Relaxed structures: amorphous Si70Al23Ba7 oxynitride with 65% N

A learned potential made each cell by melting and quenching, and DFT then relaxed it at 0 K.

A cell of the glass, with its volume free (Al10Ba3N38O21Si30), relaxed in r2SCAN+rVV10:
102
Lattice="10.738 0 0 0 10.738 0 0 0 10.738" pbc="T T T"
Si 10.18 6.646 0.005
O 1.029 7.151 0.134
O 7.395 9.407 0.058
Si 2.168 5.955 0.309
N 3.87 6.334 0.259
N 10.19 10.218 0.393
N 9.809 5.082 0.483
N 9.114 7.73 0.616
Al 7.253 7.753 0.743
N 8.01 1.121 1.048
Ba 3.637 3.252 1.196
Si 6.292 1.028 1.295
Si 9.301 0.192 1.63
O 2.775 0.567 1.817
O 6.059 2.576 1.854
N 2.291 5.62 2.031
Si 9.293 4.784 2.107
Si 3.85 6.411 2.087
N 5.429 10.671 2.198
O 10.574 0.834 2.402
N 9.23 3.156 2.517
N 7.637 5.09 2.49
N 6.702 7.803 2.529
O 3.874 7.974 2.514
Ba 1.278 9.272 2.491
Al 7.421 3.169 2.805
O 8.67 9.856 2.791
Si 3.986 0.595 2.867
N 1.243 3.05 2.892
N 4.917 5.558 3.149
N 10.488 5.57 3.145
Al 5.204 9.052 3.059
Si 10.485 2.276 3.169
Si 1.304 4.75 3.216
Si 6.576 6.15 3.188
Si 7.832 8.717 3.566
N 4.125 2.1 3.73
O 3.809 10.038 3.973
N 7.077 2.239 4.411
Al 2.42 2.652 4.389
Si 10.064 6.465 4.508
N 8.738 7.587 4.462
O 6.535 9.315 4.476
N 2.038 4.501 4.728
N 10.047 1.708 4.753
O 0.681 7.395 4.787
Si 5.409 2.318 4.894
Si 4.948 5.418 4.973
N 6.497 6.193 4.953
O 0.224 9.955 5.204
N 2.08 1.133 5.385
Si 8.406 1.709 5.401
Al 3.465 10.686 5.601
Si 0.448 0.829 5.75
N 5.008 3.842 5.716
Si 7.906 6.689 5.744
O 5.134 0.906 5.809
N 9.302 5.58 5.832
N 3.765 6.257 5.877
Si 0.784 8.613 5.878
Al 6.351 10.277 6.002
Si 2.429 5.176 6.204
N 8.042 0.222 6.274
O 2.332 8.916 6.268
O 4.632 9.381 6.445
N 8.65 2.796 6.68
Al 3.655 7.802 6.751
Si 9.082 4.36 6.995
O 1.32 5.875 7.19
N 7.923 7.443 7.229
O 0.017 8.178 7.197
N 2.781 3.889 7.347
N 0.095 0.992 7.403
Si 4.448 3.885 7.439
Si 9.689 2.096 7.88
Si 8.146 10.56 7.949
O 7.833 4.864 8.025
Si 9.44 7.711 7.951
N 6.541 9.82 8.019
N 5.51 2.691 8.152
Si 4.904 9.51 8.154
N 10.239 3.798 8.337
Al 1.334 4.494 8.358
N 4.335 7.928 8.504
O 4.107 0.109 8.582
N 5.149 5.101 8.599
Al 7.111 8.174 8.747
Si 6.518 4.017 8.792
N 8.932 9.125 8.789
N 8.592 1.18 8.928
O 9.848 6.52 9.062
Si 4.752 1.571 9.23
Ba 1.515 0.352 9.634
Si 4.919 6.574 9.557
Al 9.034 4.524 9.662
O 3.353 2.116 9.785
N 7.553 3.489 10.043
O 1.787 4.783 10.025
N 6.466 7.028 10.031
Si 7.623 1.787 10.203
N 5.98 1.196 10.331
Si 9.023 9.23 10.524

A cell of the glass, with its volume free (Al9Ba3N37O19Si29), relaxed in r2SCAN+rVV10:
97
Lattice="10.624 0 0 0 10.624 0 0 0 10.624" pbc="T T T"
Si 8.983 3.825 0.093
Si 4.905 8.392 0.157
Si 2.479 7.024 0.736
N 10.619 9.79 0.777
O 6.175 9.11 0.899
N 3.364 5.465 0.98
O 8.703 7.58 1.217
N 3.594 8.26 1.25
N 0.982 6.802 1.437
N 0.884 1.876 1.623
N 8.469 3.47 1.614
N 6.812 1.092 1.729
Al 10.33 8.044 1.75
Si 0.7 0.187 1.95
Si 6.443 10.168 2.179
O 2.286 10.407 2.248
Ba 6.891 5.558 2.28
O 3.397 2.752 2.446
Si 3.172 4.536 2.361
Si 7.733 2.298 2.483
Si 3.434 9.305 2.647
O 1.598 4.305 2.828
O 4.888 10.031 2.848
Si 1.698 2.645 2.903
N 7.609 9.691 3.386
N 6.609 3.15 3.623
N 4.234 4.698 3.649
N 10.193 8.087 3.633
N 10.588 10.616 3.648
Al 4.799 2.846 3.774
N 8.925 2.083 3.997
Si 9.204 9.412 3.985
N 2.725 8.645 4.068
Al 0.98 9.085 4.378
N 1.371 2.201 4.561
Si 10.334 1.411 4.73
N 4.937 7.189 4.809
Si 7.599 2.615 4.928
Si 4.277 5.632 5.011
Si 7.212 10.257 4.992
N 4.191 1.775 5.172
Ba 0.207 5.437 5.369
Si 3.386 7.847 5.402
N 6.764 1.18 5.459
O 6.056 9.262 5.456
N 8.686 9.69 5.657
Si 2.642 1.948 5.843
O 7.344 6.506 5.766
Si 6.158 7.704 5.837
N 2.903 6.194 5.86
O 5.369 4.795 5.994
O 0.868 9.292 6.084
N 7.924 3.682 6.259
N 10.041 1.239 6.434
Si 5.353 1.366 6.426
Si 7.008 5.056 6.517
O 3.104 3.29 6.882
N 3.24 8.69 6.978
N 2.103 0.916 7.059
Si 9.086 10.567 7.121
Si 1.865 9.85 7.244
O 4.984 0.062 7.342
O 0.865 6.772 7.39
Al 4.72 3.978 7.48
N 5.725 7.885 7.479
N 5.712 2.516 7.641
O 0.877 3.596 7.744
O 7.831 0.681 7.819
Al 0.54 1.822 7.769
Al 7.592 2.395 7.821
Al 2.576 6.454 7.775
Si 4.66 9.193 7.817
N 6.598 5.357 8.157
Si 2.37 3.633 8.449
O 9.62 9.732 8.48
N 3.567 4.975 8.573
Si 6.302 6.964 8.751
Al 0.711 7.802 8.791
N 1.404 9.509 8.851
O 7.612 7.743 9.305
N 8.033 3.131 9.404
N 0.134 1.369 9.537
O 4.584 9.343 9.455
Si 6.951 4.415 9.623
N 2.073 6.817 9.67
O 10.07 6.953 9.713
Si 0.104 10.308 9.685
N 2.486 2.805 9.884
N 5.2 6.841 10.07
Ba 5.054 1.474 10.22
Si 4.342 5.27 10.199
N 5.518 4.114 10.435
Si 8.571 6.978 10.359
Si 0.928 2.527 10.549
N 0.048 4.034 10.535
N 8.088 5.387 10.489
Al 0.605 5.761 10.546

A cell of the glass, with its volume free (Al10Ba3N38O21Si30), relaxed in r2SCAN+rVV10:
102
Lattice="10.7601 0 0 0 10.7601 0 0 0 10.7601" pbc="T T T"
N 9.196 3.406 0.034
N 2.91 6.394 0.142
Al 8.759 1.585 0.185
Si 9.934 8.356 0.412
O 3.435 3.659 0.532
Al 3.059 9.336 0.547
N 1.939 0.107 0.621
O 0.802 2.319 0.708
Si 10.703 3.71 0.746
N 4.791 9.513 1.007
Si 3.675 5.204 1.142
N 10.565 6.93 1.061
O 5.303 5.188 1.269
N 7.271 9.381 1.332
N 10.249 9.731 1.278
Al 1.736 6.912 1.589
N 8.015 5.398 1.919
Si 1.042 10.094 1.86
N 8.467 1.151 1.999
Si 9.606 5.966 2.119
N 2.048 8.648 2.074
Si 6.432 5.88 2.239
N 10.636 4.485 2.259
Si 5.855 9.004 2.304
Al 8.706 10.065 2.266
Ba 3.686 1.622 2.395
N 2.753 5.662 2.498
N 5.779 7.387 2.708
Si 7.452 1.635 3.213
N 6.165 2.631 3.152
N 1.319 10.684 3.434
O 5.674 9.978 3.606
N 9.45 6.456 3.741
O 1.142 2.51 3.818
Si 0.292 3.92 3.835
Al 8.287 4.972 3.919
Al 1.997 9.053 3.94
O 3.951 3.903 4.007
N 6.394 5.231 3.985
N 9.051 9.366 4.001
Si 3 5.272 4.101
Si 5.586 3.76 4.236
Al 5.607 6.946 4.483
Si 0.934 1.053 4.603
O 1.459 4.861 4.6
Si 8.776 7.722 4.595
N 7.488 0.765 4.697
N 9.555 3.8 4.783
N 10.081 1.095 5.08
N 3.791 6.463 5.075
N 3.469 9.204 5.096
Si 6.036 10.658 5.069
N 7.11 7.704 5.203
Si 8.922 10.642 5.172
N 4.661 0.947 5.344
N 1.16 8.07 5.303
O 5.675 3.49 5.875
Si 2.864 7.765 5.86
N 1.961 0.781 5.997
Si 9.696 2.51 5.994
Si 3.421 10.629 5.982
N 9.35 7.57 6.232
Si 10.651 8.672 6.372
Si 4.846 2.227 6.506
Si 7.686 8.536 6.612
N 6.329 9.811 6.57
Ba 0.295 5.58 6.785
N 9.022 9.912 6.765
N 0.413 2.763 6.952
O 3.37 2.776 6.969
Si 1.903 2.007 7.252
N 8.615 2.221 7.286
N 2.938 7.501 7.487
O 3.904 10.483 7.568
N 5.777 1.6 7.791
N 0.572 9.199 7.846
O 7.268 7.642 7.937
Si 5.529 10.621 7.871
Ba 4.979 5.922 8.04
Si 7.271 2.231 8.337
Al 10.085 2.528 8.456
O 9.733 4.324 8.536
Si 1.842 8.263 8.496
Al 9.828 10.043 8.572
O 2.662 4.769 8.758
O 7.127 3.824 8.908
N 1.953 1.865 9.032
O 0.932 6.913 9.094
O 5.962 10.063 9.322
Si 7.824 7.503 9.447
N 10.213 0.88 9.623
Si 8.515 4.436 9.594
O 7.578 1.389 9.693
N 9.096 8.61 9.737
Si 1.864 5.798 9.767
O 8.226 5.999 9.841
O 2.554 8.891 9.756
Al 2.458 3.385 9.868
Si 1.057 1.09 10.304
O 6.414 7.736 10.254
O 0.966 4.526 10.438
Si 6.148 9.305 10.747

A cell of the glass, with its volume free (Al10Ba3N38O21Si30), relaxed in r2SCAN+rVV10:
102
Lattice="10.6246 0 0 0 10.6246 0 0 0 10.6246" pbc="T T T"
Si 0.554 0.019 0.059
Si 7.463 6.682 0.267
N 8.82 7.733 0.255
N 0.219 1.609 0.548
Al 4.901 5.742 0.458
N 8.127 2.702 0.68
N 5.95 7.34 0.696
N 1.107 6.154 0.793
Al 2.653 7.188 0.972
N 5.617 4.119 1.27
Al 1.67 2.286 1.433
Si 9.618 2.297 1.438
Ba 6.51 10.283 1.406
Si 4.457 2.88 1.475
N 2.618 0.669 1.576
Si 7.256 3.874 1.617
N 7.986 5.457 1.596
Al 9.728 8.065 1.803
N 0.346 9.699 1.834
O 2.768 8.61 1.929
O 10.538 3.548 2.04
N 2.925 3.425 2.096
Al 0.248 5.267 2.112
N 3.82 6.1 2.106
Si 2.065 9.94 2.442
O 5.146 1.91 2.598
O 8.571 9.233 2.64
N 9.386 1.328 2.91
Si 2.939 4.847 2.995
Si 9.771 10.299 2.985
N 9.866 6.648 3.142
O 7.696 3.378 3.174
Si 8.211 5.85 3.324
Si 4.897 6.337 3.473
N 1.402 5.181 3.602
N 6.573 6.321 3.881
O 7.032 1.039 4.021
Si 5.416 1.323 4.085
Si 8.287 2.097 4.084
O 4.208 4.893 4.187
N 2.017 10.251 4.191
N 4.84 10.418 4.261
Si 0.604 6.454 4.406
O 10.13 9.737 4.499
O 4.352 7.352 4.608
N 1.688 7.708 4.696
N 8.428 5.203 4.948
Ba 1.021 2.231 5.088
Si 3.467 10.262 5.148
Si 0.951 9.231 5.171
Ba 7.14 9.259 5.174
O 5.08 2.318 5.37
N 8.887 2.23 5.601
Si 6.903 5.755 5.571
Si 3.138 7.524 5.72
N 0.074 6.149 6.03
O 2.646 3.89 6.074
Al 4.19 4.666 6.059
O 3.148 0.881 6.22
O 3.529 9.013 6.209
Si 9.502 4.852 6.252
O 6.972 7.118 6.497
N 5.935 4.815 6.624
Si 4.507 1.601 6.769
N 0.845 9.062 6.818
Al 1.568 4.967 6.948
N 3.242 6.269 6.938
N 0.101 3.862 7.049
O 0.016 0.916 7.123
Si 9.08 1.402 7.092
O 7.961 0.167 7.234
Al 10.481 7.591 7.26
O 5.486 0.483 7.352
N 8.488 4.76 7.601
O 4.143 2.696 7.877
N 8.827 8.133 7.929
Si 7.277 7.565 8.095
Si 6.871 4.757 8.16
Al 0.767 10.318 8.165
Si 6.694 10.49 8.333
Si 9.693 3.797 8.407
N 8.982 2.282 8.608
N 6.231 8.831 8.565
O 1.85 5.236 8.778
Si 3.355 6.029 8.757
N 0.274 7.229 9.013
N 6.485 3.34 9.076
N 7.029 6.198 9.18
Si 4.774 3.207 9.313
N 4.334 4.842 9.486
Si 9.615 8.303 9.46
N 1.955 0.122 9.63
N 10.165 9.886 9.601
N 6.973 0.669 9.748
Si 7.639 2.182 9.673
O 10.241 4.533 9.772
Si 0.634 5.843 9.817
N 3.521 7.246 9.927
Al 5.009 8.36 9.939
O 4.451 9.945 10.517
Si 3.326 0.489 10.588
N 4.154 2.11 10.553

A cell of the glass, with its volume free (Al9Ba3N37O19Si29), relaxed in r2SCAN+rVV10:
97
Lattice="10.6537 0 0 0 10.6537 0 0 0 10.6537" pbc="T T T"
O 7.256 0.564 0.228
N 1.51 0.415 0.515
N 4.025 1.98 0.494
Si 7.779 4.638 0.482
Si 6.282 7.317 0.539
N 2.014 8.315 0.566
Si 7.939 9.751 0.605
N 6.663 3.262 0.742
Si 2.217 2.015 0.895
Si 0.304 4.622 0.931
Si 9.796 2.537 1.144
O 7.03 5.973 1.086
N 9.265 4.177 1.225
Si 7.119 1.729 1.348
N 1.187 6.006 1.27
Si 2.24 9.78 1.335
N 0.814 3.014 1.407
N 3.932 10.013 1.706
Si 4.287 1.064 1.94
O 5.677 7.878 1.904
O 8.638 1.791 2.059
Al 1.798 7.46 2.303
N 7.689 9.657 2.344
N 5.918 1.207 2.505
N 2.818 1.721 2.565
Si 4.558 8.709 2.71
O 1.616 9.364 2.843
O 9.209 7.496 2.955
O 3.438 7.563 2.994
Si 6.619 10.548 3.43
Si 8.708 8.934 3.565
N 9.981 10.012 3.778
N 9.612 4.985 3.865
O 1.054 6.941 3.885
Si 10.006 6.552 4.006
N 5.383 9.455 4.072
Si 2.292 2.06 4.155
O 1.363 3.517 4.218
Si 0.959 10.018 4.249
Ba 3.478 5.295 4.271
Si 10.433 3.731 4.425
O 7.539 0.756 4.47
Ba 6.977 3.371 4.463
Al 9.344 0.803 4.661
N 1.306 0.894 4.853
N 3.746 2.555 4.891
N 9.468 2.588 5.057
N 7.774 8.777 5.094
N 5.443 6.783 5.185
Si 6.115 8.341 5.265
N 10.014 7.23 5.551
Si 1.014 7.52 5.577
N 1.402 9.138 5.699
Si 4.137 1.797 6.273
O 2.035 6.476 6.27
N 9.626 0.316 6.448
O 5.712 1.803 6.475
Al 8.326 9.766 6.66
Al 9.577 2.107 6.843
Si 5.689 6.516 6.849
Al 8.861 6.754 6.832
Al 0.761 10.57 6.826
O 7.207 5.718 6.861
N 5.978 8.172 7.306
N 3.081 1.123 7.405
O 2.614 3.866 7.386
O 8.025 2.727 7.532
N 9.668 5.236 7.467
Al 2.661 5.58 7.61
N 0.455 2.335 7.776
N 4.561 5.691 7.769
Al 6.674 1.54 7.949
Si 2.166 2.435 7.939
Al 8.026 4.474 7.889
N 8.694 8.313 7.968
N 7.142 10.463 7.992
Si 7.063 8.867 8.528
N 0.521 9.925 8.68
Ba 3.556 9.369 8.913
O 5.707 2.493 9.021
Si 9.84 5.575 9.101
Si 9.98 8.669 9.142
N 2.597 6.341 9.298
Si 0.308 2.861 9.385
Si 4.233 5.846 9.442
N 8.18 5.102 9.571
N 10.578 7.108 9.557
O 1.967 2.518 9.671
N 0.271 4.484 9.837
Si 0.084 0.148 10.163
N 9.975 1.745 10.243
O 5.054 7.029 10.165
O 4.475 4.5 10.309
N 7.037 8.585 10.298
Si 5.168 3.036 10.423
Si 1.443 6.915 10.427
N 9.529 9.623 10.585

A cell of the glass, with its volume free (Al10Ba3N38O21Si30), relaxed in r2SCAN+rVV10:
102
Lattice="10.8281 0 0 0 10.8281 0 0 0 10.8281" pbc="T T T"
N 6.636 4.25 0.007
Al 7.298 5.981 0.03
Si 9.74 1.092 0.289
O 8.423 0.213 0.426
Si 6.81 0.319 0.538
Si 1.248 5.02 0.505
N 6.473 9.413 0.459
Ba 3.747 8.311 0.567
O 9.409 2.6 0.745
N 10.117 8.005 0.707
Si 2.86 2.453 0.776
Si 0.421 9.24 1.093
N 4.489 2.719 1.231
N 0.135 0.246 1.295
N 2.169 6.121 1.35
Si 5.581 4.056 1.369
O 0.127 4.531 1.548
N 7.517 6.859 1.638
N 4.898 5.575 1.784
O 6.253 0.717 2.015
Si 6.928 8.556 1.962
N 1.924 2.166 2.239
Al 9.75 3.533 2.233
Al 9.181 7.599 2.316
Si 3.331 5.559 2.49
N 1.261 8.77 2.467
Si 5.316 1.948 2.558
O 3.552 10.112 2.593
Al 1.187 6.961 2.732
Si 0.632 1.14 2.778
N 6.351 3.308 2.787
Al 6.101 6.425 2.88
N 5.561 8.156 2.908
N 8.202 9.073 2.947
O 3.294 4.152 3.249
O 8.674 4.43 3.285
N 10.164 2.13 3.39
O 10.372 6.804 3.353
Si 2.254 9.666 3.507
Si 2.826 2.699 3.64
N 2.721 6.518 3.719
N 4.221 1.71 3.823
Al 4.708 9.451 3.814
Si 7.3 3.992 4.031
N 1.272 0.152 4.073
N 6.477 5.49 4.5
Al 7.585 9.902 4.502
Si 9.063 1.8 4.587
N 3.153 8.9 4.782
N 5.812 10.554 4.769
O 8.792 0.307 4.899
N 1.954 2.638 5.073
Si 3.045 7.28 5.12
Si 4.733 0.945 5.283
N 7.848 2.801 5.285
Si 1.761 0.956 5.533
Ba 10.058 6.499 5.843
Si 6.096 6.205 5.954
O 7.956 8.984 5.984
O 4.523 6.768 6.14
N 3.269 0.409 6.162
N 5.281 2.289 6.329
O 2.029 6.768 6.294
Si 1.277 3.147 6.57
N 0.523 1.52 6.717
Si 6.963 2.239 6.824
O 0.19 4.299 6.764
N 7.209 6.322 7.112
Si 8.05 9.92 7.308
N 7.033 0.513 7.434
O 9.596 10.414 7.494
Si 4.136 2.462 7.611
N 2.596 3.25 7.692
Al 3.118 6.856 7.667
Al 3.614 10.12 7.715
Si 10.783 0.528 7.987
N 7.308 3.156 8.19
O 1.287 10.378 8.191
O 4.266 0.946 8.34
N 2.886 8.498 8.31
Si 7.616 7.088 8.511
N 7.773 8.796 8.608
Si 5.831 0.427 8.712
O 0.058 7.905 8.781
O 3.16 5.71 8.914
Si 1.385 8.879 8.939
N 5.217 9.675 8.865
N 4.69 3.411 8.967
Ba 9.717 3.778 9.001
Si 3.135 4.111 9.141
N 10.59 1.106 9.603
Si 6.291 3.115 9.552
N 8.711 6.336 9.599
O 6.288 7.141 9.725
Si 6.417 8.848 9.667
N 6.28 1.337 10.096
O 0.393 5.785 10.144
Si 10.191 7.091 10.084
Al 1.285 0.378 10.438
N 1.423 9.394 10.547
O 2.761 1.163 10.644
N 2.25 3.792 10.622
